Relaxed structures from a DFT study of the aqueous equilibrium [Co(SO4)(H2O)5] ⇌ [Co(SO4)(OH)(H2O)4]⁻ + H⁺; ligand, in any protonation state: sulfate

They can include metastable forms and fragments. Learned potentials proposed many of the starting structures.

A dissolved species (1 Co, 10 H, 9 O and 1 S atoms, quartet), relaxed in B3LYP-D4 in a continuum of water:
21
pbc="F F F"
Co 0.203 0.284 -0.376
O 0.636 -0.422 1.522
S -0.39 -1.019 2.465
O -1.424 0.021 2.728
O 0.278 -1.429 3.702
O -1.017 -2.183 1.777
O -1.526 1.273 0.381
O 1.443 1.972 0.064
O -0.996 -1.433 -0.785
O -0.189 1.041 -2.323
O 1.979 -0.588 -1.206
H -1.644 0.908 1.302
H -2.342 1.056 -0.096
H 1.582 2.584 -0.677
H 1.127 2.524 0.797
H -0.592 -2.078 -1.386
H -1.081 -1.886 0.099
H -1.014 0.733 -2.731
H 0.504 0.877 -2.983
H 2.635 -0.846 -0.538
H 1.828 -1.387 -1.736

A dissolved species (1 Co, 8 H, 8 O and 1 S atoms, quartet), relaxed in B3LYP-D4 in a continuum of water:
18
pbc="F F F"
Co 0.162 -0.076 -0.094
O -1.855 -0.79 0.108
S -1.997 -0.259 1.521
O -0.553 -0.048 1.934
O -2.671 -1.216 2.393
O -2.688 1.046 1.476
O 1.125 -1.91 0.363
O -0.77 1.818 -0.507
O 2.015 0.909 0.14
O 0.455 -0.442 -2.144
H -0.056 0.117 -2.752
H 2.741 0.357 0.475
H -1.525 1.909 0.114
H 1.506 -2.392 -0.389
H 1.371 -0.414 -2.467
H 2.366 1.352 -0.649
H -0.21 2.597 -0.363
H 0.584 -2.56 0.841

A dissolved species (1 Co, 10 H, 9 O and 1 S atoms, quartet), relaxed in B3LYP-D4 in a continuum of water:
21
pbc="F F F"
Co -0.038 0.202 -0.398
O -1.063 -0.012 1.388
S -0.5 -0.718 2.606
O -0.243 -2.137 2.23
O -1.467 -0.624 3.702
O 0.787 -0.056 2.963
O 1.735 0.791 0.622
O 0.618 -1.825 -0.277
O -0.727 2.215 -0.588
O -1.811 -0.421 -1.425
O 1.012 0.538 -2.226
H 1.908 1.745 0.596
H 1.541 0.567 1.573
H 0.364 -2.125 0.639
H 1.58 -1.929 -0.331
H -1.693 2.316 -0.584
H -0.424 2.67 -1.389
H -2.024 -1.362 -1.311
H -1.824 -0.269 -2.384
H 1.784 -0.034 -2.367
H 0.487 0.468 -3.04

A dissolved species (1 Co, 10 H, 9 O and 1 S atoms, quartet), relaxed in B3LYP-D4 in a continuum of water:
21
pbc="F F F"
Co 0.223 -0.313 0.305
O 0.434 1.572 -0.53
S -0.526 2.167 -1.541
O -1.883 2.183 -0.926
O -0.083 3.521 -1.885
O -0.53 1.281 -2.739
O 0.862 0.388 2.223
O -1.847 0.038 0.663
O 0.004 -2.203 1.265
O 2.3 -0.648 -0.088
O -0.285 -1.115 -1.605
H 1.142 1.318 2.217
H 0.195 0.327 2.926
H -2.072 0.226 1.587
H -2.043 0.87 0.15
H -0.381 -2.906 0.716
H 0.819 -2.582 1.633
H 2.721 -1.34 0.446
H 2.496 -0.878 -1.01
H -1.13 -1.591 -1.618
H -0.416 -0.316 -2.189

A dissolved species (1 Co, 8 H, 8 O and 1 S atoms, quartet), relaxed in B3LYP-D4 in a continuum of water:
18
pbc="F F F"
Co 0.201 0.102 0.148
O -0.564 0.363 -1.844
S -1.976 0.627 -1.36
O -1.758 0.98 0.099
O -2.601 1.725 -2.093
O -2.761 -0.622 -1.439
O 2.033 -0.909 -0.188
O 1.273 1.912 -0.101
O 0.574 0.143 2.22
O -0.849 -1.768 0.332
H 0.747 2.676 -0.39
H -0.02 -0.405 2.758
H -0.348 -2.556 0.067
H 2.016 -1.867 -0.034
H 1.474 -0.098 2.496
H 1.774 2.218 0.673
H 2.411 -0.795 -1.076
H -1.626 -1.725 -0.267

A dissolved species (1 Co, 10 H, 9 O and 1 S atoms, quartet), relaxed in B3LYP-D4 in a continuum of water:
21
pbc="F F F"
Co -0.25 0.133 -0.407
O -0.453 0.007 1.653
S 0.656 -0.426 2.592
O 1.782 0.538 2.441
O 1.103 -1.784 2.171
O 0.144 -0.436 3.964
O 1.658 1.054 -0.171
O 0.715 -1.765 -0.465
O -2.214 -0.656 -0.723
O -1.208 2.044 -0.312
O -0.124 0.179 -2.535
H 1.876 0.951 0.796
H 2.373 0.608 -0.652
H 0.914 -1.962 0.491
H 0.157 -2.491 -0.784
H -2.719 -0.774 0.098
H -2.237 -1.521 -1.163
H -0.644 2.758 0.027
H -1.576 2.38 -1.145
H -0.715 0.806 -2.982
H 0.76 0.358 -2.894

A dissolved species (1 Co, 10 H, 9 O and 1 S atoms, quartet), relaxed in B3LYP-D4 in a continuum of water:
21
pbc="F F F"
Co 0.02 0.294 0.334
O 0.249 -1.727 -0.039
S -0.054 -2.384 -1.372
O 0.847 -1.776 -2.392
O 0.174 -3.827 -1.256
O -1.472 -2.085 -1.716
O -0.794 -0.134 2.263
O -0.297 2.352 0.805
O 1.964 0.301 1.235
O -1.892 0.305 -0.602
O 0.897 0.755 -1.556
H 2.696 0.263 0.598
H 0.961 -0.12 -2.031
H -2.64 0.325 0.014
H -0.234 -0.688 2.831
H -0.332 2.95 0.041
H 0.345 1.321 -2.118
H -1.014 0.645 2.799
H 0.346 2.749 1.414
H -1.933 -0.577 -1.064
H 2.162 1.057 1.81

A dissolved species with 12 outer waters (1 Co, 34 H, 21 O and 1 S atoms, quartet), relaxed in B3LYP-D4 in a continuum of water:
57
pbc="F F F"
Co -0.013 0.634 -0.642
O -1.044 0.133 1.13
S -0.55 -0.839 2.172
O -0.564 -2.197 1.552
O -1.446 -0.782 3.334
O 0.836 -0.466 2.543
O 1.685 1.171 0.538
O 0.806 -1.366 -0.775
O -0.86 2.592 -0.536
O -1.743 -0.038 -1.71
O 0.985 1.195 -2.426
H 1.767 2.119 0.831
H 1.525 0.661 1.369
H 0.414 -1.918 -0.067
H 1.779 -1.325 -0.591
H -1.821 2.572 -0.81
H -0.422 3.25 -1.098
H -2.03 -0.92 -1.355
H -1.528 -0.159 -2.666
H 1.818 0.681 -2.591
H 0.415 0.967 -3.191
O -2.214 1.856 3.829
H -1.929 0.915 3.777
H -2.251 2.069 4.773
O 0.961 -2.188 -3.408
H 0.91 -3.142 -3.573
H 0.803 -2.065 -2.443
O -0.692 -0.178 -4.206
H -0.143 -0.995 -4.123
H -1.094 -0.196 -5.087
O -2.469 -2.352 -0.504
H -2.305 -3.161 -1.011
H -1.836 -2.39 0.248
O -3.636 1.083 1.404
H -3.521 1.583 2.232
H -2.752 0.67 1.28
O 1.792 3.672 1.52
H 0.875 3.688 1.894
H 2.386 3.713 2.285
O -0.864 3.592 2.102
H -0.98 3.198 1.212
H -1.28 2.957 2.728
O 3.133 -0.416 -2.989
H 2.538 -1.139 -3.282
H 3.407 -0.687 -2.089
O -3.411 2.119 -1.137
H -3.038 1.284 -1.494
H -3.641 1.874 -0.208
O 3.445 -0.874 -0.216
H 3.103 0.006 0.045
H 3.454 -1.389 0.632
O 3.073 -2.133 2.187
H 2.329 -1.527 2.398
H 2.608 -2.979 1.996
O 1.302 -4.245 1.715
H 0.596 -3.562 1.674
H 1.332 -4.627 0.825

A dissolved species (1 Co, 9 H, 9 O and 1 S atoms, charge -1, quartet), relaxed in B3LYP-D4 in a continuum of water:
20
pbc="F F F"
Co 0.782 -0.226 0.163
O -0.967 0.771 0.79
S -2.261 0.881 0.018
O -2.763 -0.498 -0.24
O -1.966 1.555 -1.279
O -3.23 1.654 0.803
O 0.544 0.771 -1.786
O 0.778 -1.028 2.225
O 2.478 -1.087 -0.258
O 1.803 1.533 1.037
O -0.491 -1.877 -0.553
H 1.162 2.251 1.166
H -0.063 -0.795 2.65
H 2.472 -1.495 -1.135
H -1.41 -1.499 -0.511
H -0.391 1.112 -1.763
H 0.805 -1.998 2.244
H -0.336 -2.074 -1.489
H 2.478 1.903 0.446
H 0.575 0.146 -2.526

A dissolved species (1 Co, 7 H, 8 O and 1 S atoms, charge -1, quartet), relaxed in B3LYP-D4 in a continuum of water:
17
pbc="F F F"
Co 0.527 -0.333 -0.733
O 0.297 1.427 0.276
S -0.57 1.61 1.511
O -1.94 1.132 1.173
O 0.001 0.773 2.599
O -0.577 3.029 1.875
O -1.472 -0.971 -0.413
O 1.799 -1.449 -1.614
O 0.133 0.763 -2.545
O 0.986 -1.314 1.216
H -0.054 0.207 -3.318
H -1.83 -0.258 0.186
H 2.19 -2.136 -1.056
H 0.711 -0.633 1.883
H -1.523 -1.79 0.106
H 1.941 -1.432 1.337
H -0.618 1.376 -2.484

A dissolved species (1 Co, 5 H, 7 O and 1 S atoms, charge -1, quartet), relaxed in B3LYP-D4 in a continuum of water:
14
pbc="F F F"
Co -0.127 0.986 -0.678
O -0.93 -1.2 1.754
S 0.426 -0.605 1.893
O 0.382 0.785 1.266
O 1.413 -1.41 1.122
O 0.818 -0.474 3.296
O -1.877 -0.112 -0.506
O 1.275 -0.376 -1.34
O -0.423 2.603 -1.578
H 0.378 3.114 -1.764
H -2.077 -0.741 -1.217
H 1.459 -0.923 -0.526
H 1.003 -0.994 -2.038
H -1.718 -0.652 0.317

A dissolved species (1 Co, 9 H, 9 O and 1 S atoms, charge -1, quartet), relaxed in B3LYP-D4 in a continuum of water:
20
pbc="F F F"
Co 0.111 0.691 0.386
O -0.987 -1.065 0.016
S -0.547 -2.244 -0.821
O -0.259 -1.751 -2.198
O -1.616 -3.25 -0.837
O 0.699 -2.796 -0.218
O -1.82 1.707 -0.007
O -0.609 0.417 2.462
O 0.98 2.376 0.834
O 0.639 0.732 -1.758
O 1.86 -0.588 0.763
H -1.738 2.426 -0.653
H -2.44 1.079 -0.411
H -1.339 -0.223 2.48
H -0.982 1.23 2.839
H 1.861 2.45 0.442
H 1.598 0.784 -1.892
H 0.374 -0.172 -2.077
H 2.626 -0.325 0.23
H 1.588 -1.48 0.417

A dissolved species (1 Co, 9 H, 9 O and 1 S atoms, charge -1, quartet), relaxed in B3LYP-D4 in a continuum of water:
20
pbc="F F F"
Co 0.532 -0.247 0.068
O -0.195 1.646 -0.433
S -1.666 1.997 -0.481
O -2.334 1.057 -1.425
O -1.817 3.387 -0.924
O -2.225 1.807 0.889
O -0.875 -0.354 1.687
O 1.447 -2.255 0.634
O 1.91 0.661 1.498
O 2.114 -0.459 -1.166
O -0.945 -1.214 -1.172
H 2.764 0.861 1.083
H -0.578 -1.527 -2.013
H -1.444 -1.138 1.65
H 1.828 -0.719 -2.053
H 0.931 -3.01 0.309
H -1.483 0.424 1.545
H -1.56 -0.465 -1.401
H 1.59 1.511 1.839
H 2.005 -1.963 -0.133

A dissolved species (1 Co, 7 H, 8 O and 1 S atoms, charge -1, quartet), relaxed in B3LYP-D4 in a continuum of water:
17
pbc="F F F"
Co -0.353 0.794 0.343
O -0.804 -1.34 0.749
S -0.185 -2.464 -0.031
O -0.672 -3.757 0.467
O -0.549 -2.283 -1.471
O 1.3 -2.368 0.115
O 0.041 2.836 -0.188
O 1.649 0.228 0.364
O -0.926 0.326 -1.6
O -1.45 1.293 1.819
H -1.732 0.541 2.359
H 0.699 2.962 -0.89
H -0.81 -0.661 -1.722
H 1.689 -0.773 0.333
H 0.348 3.387 0.55
H 2.187 0.521 1.115
H -0.432 0.76 -2.313

A dissolved species (1 Co, 7 H, 8 O and 1 S atoms, charge -1, quartet), relaxed in B3LYP-D4 in a continuum of water:
17
pbc="F F F"
Co -0.453 0.59 0.469
O -0.727 -1.458 0.81
S -0.03 -2.505 -0.032
O -0.413 -3.84 0.437
O -0.441 -2.297 -1.451
O 1.44 -2.289 0.097
O -0.019 2.696 -0.132
O 1.611 0.32 0.605
O -0.945 0.315 -1.54
O -1.611 1.358 1.794
H -1.966 0.663 2.368
H 0.848 2.817 -0.552
H -0.782 -0.654 -1.713
H 2.175 0.83 0.003
H -0.008 3.288 0.637
H 1.757 -0.646 0.399
H -0.435 0.812 -2.198

A dissolved species (1 Co, 7 H, 8 O and 1 S atoms, charge -1, quartet), relaxed in B3LYP-D4 in a continuum of water:
17
pbc="F F F"
Co 0.095 -0.233 0.97
O -1.419 2.592 -2.044
S -1.058 1.265 -1.538
O 0.043 0.66 -2.341
O -0.567 1.398 -0.11
O -2.233 0.35 -1.532
O 1.074 -1.156 -0.667
O 1.957 1.009 1.135
O -1.776 -1.2 0.607
O 0.232 -0.678 2.812
H 0.803 -0.57 -1.428
H 0.727 -2.037 -0.881
H 2.126 1.457 0.291
H 2.759 0.492 1.308
H -2.1 -0.763 -0.226
H -1.737 -2.151 0.419
H 1.073 -0.436 3.224

A dissolved species (1 Co, 5 H, 7 O and 1 S atoms, charge -1, quartet), relaxed in B3LYP-D4 in a continuum of water:
14
pbc="F F F"
Co -0.448 -0.801 0.791
O 0.852 0.748 1.06
S 1.255 1.6 -0.134
O 2.181 2.64 0.314
O 0.011 2.188 -0.705
O 1.889 0.698 -1.136
O 0.616 -1.619 -0.771
O -1.862 0.372 -0.137
O -0.762 -1.712 2.399
H -1.361 -2.469 2.319
H -2.319 -0.005 -0.905
H 1.174 -0.856 -1.093
H -1.328 1.148 -0.47
H 0.103 -1.934 -1.533

A dissolved species (1 Co, 3 H, 6 O and 1 S atoms, charge -1, quartet), relaxed in B3LYP-D4 in a continuum of water:
11
pbc="F F F"
Co -0.377 -0.62 0.247
O -0.188 0.406 -1.528
S 1.332 0.553 -1.441
O 1.704 1.964 -1.361
O 1.98 -0.141 -2.552
O 1.618 -0.153 -0.119
O -1.264 0.68 1.561
O -0.82 -2.394 0.636
H -1.235 1.623 1.323
H -0.98 0.632 2.49
H -1.77 -2.55 0.744

A dissolved species (1 Co, 5 H, 7 O and 1 S atoms, charge -1, quartet), relaxed in B3LYP-D4 in a continuum of water:
14
pbc="F F F"
Co -0.587 -0.375 0.949
O 1.106 0.733 0.721
S 1.543 1.13 -0.682
O 2.802 1.87 -0.596
O 0.457 1.966 -1.266
O 1.696 -0.12 -1.476
O -0.1 -1.823 -0.459
O -1.739 0.893 -0.191
O -0.946 -0.804 2.739
H -1.736 -1.35 2.868
H -2.346 0.482 -0.828
H 0.634 -1.373 -0.964
H -1.068 1.407 -0.724
H 0.283 -2.636 -0.091

A dissolved species (1 Co, 5 H, 7 O and 1 S atoms, charge -1, quartet), relaxed in B3LYP-D4 in a continuum of water:
14
pbc="F F F"
Co -0.605 -0.548 0.78
O 1.033 0.62 0.764
S 1.507 1.207 -0.563
O 2.724 1.981 -0.322
O 0.408 2.057 -1.094
O 1.754 0.068 -1.489
O 0.027 -1.835 -0.725
O -1.816 0.722 -0.357
O -1.549 -1.146 2.286
H -1.072 -1.789 2.83
H -1.158 1.377 -0.717
H 0.752 -1.298 -1.152
H -2.454 1.235 0.164
H 0.449 -2.65 -0.405

A dissolved species (1 Co, 9 H, 9 O and 1 S atoms, charge -1, quartet), relaxed in B3LYP-D4 in a continuum of water:
20
pbc="F F F"
Co -0.541 0.311 0.522
O 2.463 -0.029 -2.785
S 1.532 -0.597 -1.803
O 0.869 0.523 -1.038
O 0.464 -1.389 -2.477
O 2.251 -1.463 -0.825
O -1.859 0.313 1.956
O -1.539 2 -0.499
O 0.676 1.866 1.528
O 0.677 -1.332 1.334
O -1.549 -1.194 -0.723
H -2.114 -0.583 2.216
H -1.223 2.069 -1.414
H -2.499 1.878 -0.574
H 1.526 1.96 1.068
H 0.91 1.635 2.441
H 1.161 -1.067 2.131
H 1.368 -1.478 0.634
H -1.679 -2.029 -0.248
H -0.894 -1.396 -1.443

A dissolved species (1 Co, 5 H, 7 O and 1 S atoms, charge -1, quartet), relaxed in B3LYP-D4 in a continuum of water:
14
pbc="F F F"
Co -1.1 -0.135 0.475
O 0.414 -1.455 0.276
S 1.739 -1.001 -0.328
O 2.269 0.092 0.532
O 1.452 -0.478 -1.692
O 2.651 -2.144 -0.371
O -2.721 -0.436 1.364
O 0.052 1.288 1.45
O -1.05 0.445 -1.506
H 0.983 1.033 1.2
H -0.123 0.202 -1.785
H -3.339 -1.016 0.896
H -0.067 2.212 1.181
H -1.161 1.391 -1.694

A dissolved species (1 Co, 9 H, 9 O and 1 S atoms, charge -1, quartet), relaxed in B3LYP-D4 in a continuum of water:
20
pbc="F F F"
Co 0.553 0.542 0.164
O -0.283 -1.194 -0.768
S -1.739 -1.444 -1.06
O -2.486 -1.38 0.23
O -2.22 -0.361 -1.966
O -1.894 -2.761 -1.69
O 2.031 0.39 -1.471
O 1.41 2.115 0.935
O 1.723 -0.887 1.38
O -0.654 1.694 -1.257
O -1.058 0.388 1.636
H 1.187 -1.627 1.706
H -1.676 -0.295 1.257
H 2.924 0.163 -1.164
H 1.77 -0.349 -2.046
H 1.55 2.023 1.888
H 2.095 -0.476 2.178
H -1.166 2.393 -0.823
H -1.326 1.047 -1.603
H -0.74 0.018 2.474

A dissolved species with 12 outer waters (1 Co, 33 H, 21 O and 1 S atoms, charge -1, quartet), relaxed in B3LYP-D4 in a continuum of water:
56
pbc="F F F"
Co 0.45 0.634 -0.052
O -0.821 -1.031 0.18
S -0.639 -2.388 -0.459
O -0.73 -2.226 -1.933
O -1.698 -3.275 0.047
O 0.71 -2.899 -0.1
O -1.188 1.738 -1.036
O -0.203 1.325 1.893
O 1.747 2.197 -0.2
O 0.96 -0.016 -2.038
O 2.004 -0.654 0.813
H -0.719 2.379 -1.616
H -1.665 1.103 -1.644
H -0.403 0.586 2.52
H -1.053 1.808 1.794
H 1.623 2.811 0.537
H 1.907 -0.068 -2.329
H 0.521 -0.862 -2.261
H 2.873 -0.333 0.477
H 1.815 -1.534 0.416
O 0.756 3.301 -2.325
H 1.209 2.953 -1.48
H 0.711 4.263 -2.225
O -0.677 -0.758 3.617
H -0.9 -0.465 4.514
H 0.264 -1.083 3.667
O 2.743 2.56 -4.083
H 2.354 2.389 -4.954
H 1.986 2.851 -3.515
O -4.679 -0.665 -1.1
H -5.372 0.01 -1.142
H -4.244 -0.536 -0.216
O -1.78 -3.252 2.876
H -1.495 -2.347 3.129
H -1.862 -3.227 1.898
O 0.894 -4.089 2.441
H -0.034 -3.944 2.732
H 0.883 -3.753 1.517
O 1.855 -1.671 3.424
H 1.611 -2.589 3.154
H 2.021 -1.222 2.566
O -2.634 2.404 1.132
H -2.223 2.348 0.234
H -3.043 3.278 1.203
O 3.536 0.191 -2.853
H 3.869 0.466 -1.967
H 3.339 1.035 -3.324
O 3.983 0.902 -0.241
H 3.182 1.531 -0.189
H 4.714 1.333 0.225
O -3.29 -0.331 1.219
H -2.409 -0.625 0.893
H -3.199 0.642 1.29
O -2.426 -0.068 -2.588
H -3.272 -0.269 -2.119
H -1.863 -0.856 -2.423

A dissolved species with 12 outer waters (1 Co, 33 H, 21 O and 1 S atoms, charge -1, quartet), relaxed in B3LYP-D4 in a continuum of water:
56
pbc="F F F"
Co -0.368 0.489 0.374
O -1.137 -1.468 0.261
S -0.444 -2.693 -0.25
O 0.047 -2.424 -1.63
O -1.394 -3.816 -0.26
O 0.712 -2.978 0.65
O -2.474 1.04 0.082
O -0.73 0.399 2.528
O 0.146 2.425 0.376
O 0.147 0.261 -1.761
O 1.665 -0.278 0.786
H -2.473 1.959 -0.273
H -2.91 0.493 -0.629
H -1.702 0.42 2.704
H -0.366 1.234 2.908
H 1.044 2.582 0.033
H 1.106 0.44 -1.867
H 0.078 -0.719 -1.89
H 2.218 -0.148 -0.025
H 1.578 -1.248 0.887
O 2.95 1.602 2.404
H 2.182 2.101 2.755
H 2.537 0.827 1.964
O 0.477 2.808 2.915
H 0.315 2.801 1.91
H 0.112 3.636 3.26
O -3.46 0.474 2.55
H -3.862 1.24 2.985
H -3.284 0.761 1.621
O -1.788 3.448 -1.03
H -2.047 4.328 -0.722
H -0.968 3.179 -0.496
O -3.375 -3.002 -2.084
H -2.706 -3.353 -1.454
H -3.103 -3.345 -2.949
O -1.783 1.583 -3.229
H -1.027 1.109 -2.812
H -1.926 2.331 -2.615
O 0.303 -2.104 3.34
H 0.441 -2.509 2.46
H -0.038 -1.21 3.126
O 3.228 -3.899 0.045
H 3.229 -4.866 -0.017
H 2.302 -3.658 0.28
O 2.732 -2.53 -2.336
H 1.763 -2.534 -2.164
H 3.082 -3.058 -1.582
O -3.608 -0.221 -2
H -3.008 0.256 -2.614
H -3.426 -1.185 -2.094
O 3.053 2.938 -0.059
H 3.113 2.515 0.83
H 3.217 3.879 0.107
O 2.901 0.058 -1.598
H 2.984 -0.875 -1.934
H 3.745 0.502 -1.766
